Relaxed point defects in Lu2Ru2O7 (Fd-3m)

Each is one defect in a periodic cell, named by the atoms that it adds and removes. Nearby atoms may have rearranged, and its site needn't be the most stable one. Unless it was free, the lattice is the bulk crystal's, which may come from another functional.

One interstitial Na atom (Lu16NaO56Ru16, net moment 1 μB), relaxed in r2SCAN+U with the lattice free:
89
Lattice="-10.1019 0.006 -0.018 0.006 -10.1022 0.0095 -15.144 15.1529 10.0569" pbc="T T T"
Ru -7.564 -2.53 0.006
Ru -5.039 -0.01 0.011
O -1.295 -6.279 0.846
O -6.294 -1.278 0.91
O -3.79 -6.664 1.248
O -8.852 -5.953 1.243
O -11.02 -3.777 1.246
O -8.839 -1.613 1.221
O -11.713 1.285 1.226
O -8.844 1.271 1.245
O -5.975 1.268 1.232
O -6.688 -3.8 1.292
O -3.803 -3.771 1.259
O -3.774 -0.87 1.298
O -6.328 -6.328 1.62
O -11.342 -1.233 1.606
Lu -10.199 2.619 2.242
Ru -7.593 -5.088 2.539
Lu -12.645 -5.007 2.472
Ru -10.092 -2.508 2.472
Lu -5.075 -2.517 2.506
Ru -12.59 0.025 2.523
Lu -7.58 0.02 2.547
Ru -5.06 2.526 2.478
O -8.868 -3.814 3.39
O -13.86 1.303 3.374
O -11.39 -3.395 3.738
O -9.18 -1.308 3.736
O -14.278 3.822 3.721
O -11.38 3.816 3.728
O -6.335 -4.156 3.795
O -6.307 -1.265 3.789
O -13.509 -1.223 3.783
O -11.294 0.939 3.803
O -6.25 1.595 3.756
O -8.483 3.721 3.81
O -13.907 -3.759 4.108
O -8.679 1.112 4.239
Lu -12.846 2.607 4.924
Lu -10.192 5.288 4.934
Ru -12.65 -2.504 5.026
Na -10.106 2.548 4.992
Ru -15.157 5.078 5.015
Ru -10.05 -0.113 5.061
Lu -15.154 -0.032 5.068
Ru -17.558 2.485 5.054
Lu -17.641 7.581 5.053
O -16.349 3.799 5.921
O -11.387 8.798 5.92
O -13.853 4.164 6.248
O -16.654 1.265 6.289
O -13.844 1.266 6.271
O -18.938 6.276 6.26
O -16.06 6.309 6.284
O -11.722 6.302 6.257
O -13.89 8.484 6.285
O -18.951 9.089 6.257
O -10.899 1.132 6.414
O -18.784 3.322 6.41
O -11.289 3.737 6.633
O -16.402 8.804 6.629
Lu -17.667 5.012 7.523
Ru -12.581 5.015 7.529
Ru -15.138 7.573 7.543
Ru -17.655 10.086 7.543
Lu -12.568 10.114 7.526
Ru -20.141 2.484 7.637
Lu -15.127 2.484 7.578
Lu -20.163 7.567 7.554
O -13.855 6.29 8.43
O -18.902 11.365 8.513
O -16.382 3.785 8.802
O -13.474 3.769 8.795
O -21.439 5.929 8.784
O -16.396 6.659 8.804
O -21.452 8.827 8.787
O -18.599 8.792 8.777
O -14.242 8.831 8.804
O -16.358 11.046 8.809
O -21.441 11.692 8.846
O -19.265 3.785 8.856
O -18.929 6.289 9.151
O -13.844 11.362 9.152
Lu -15.115 5.043 10.035
Lu -22.701 7.548 10.018
Ru -17.695 7.575 10.023
Lu -20.187 10.097 10.046
Ru -15.136 10.128 10.023
Lu -17.649 12.618 10.054
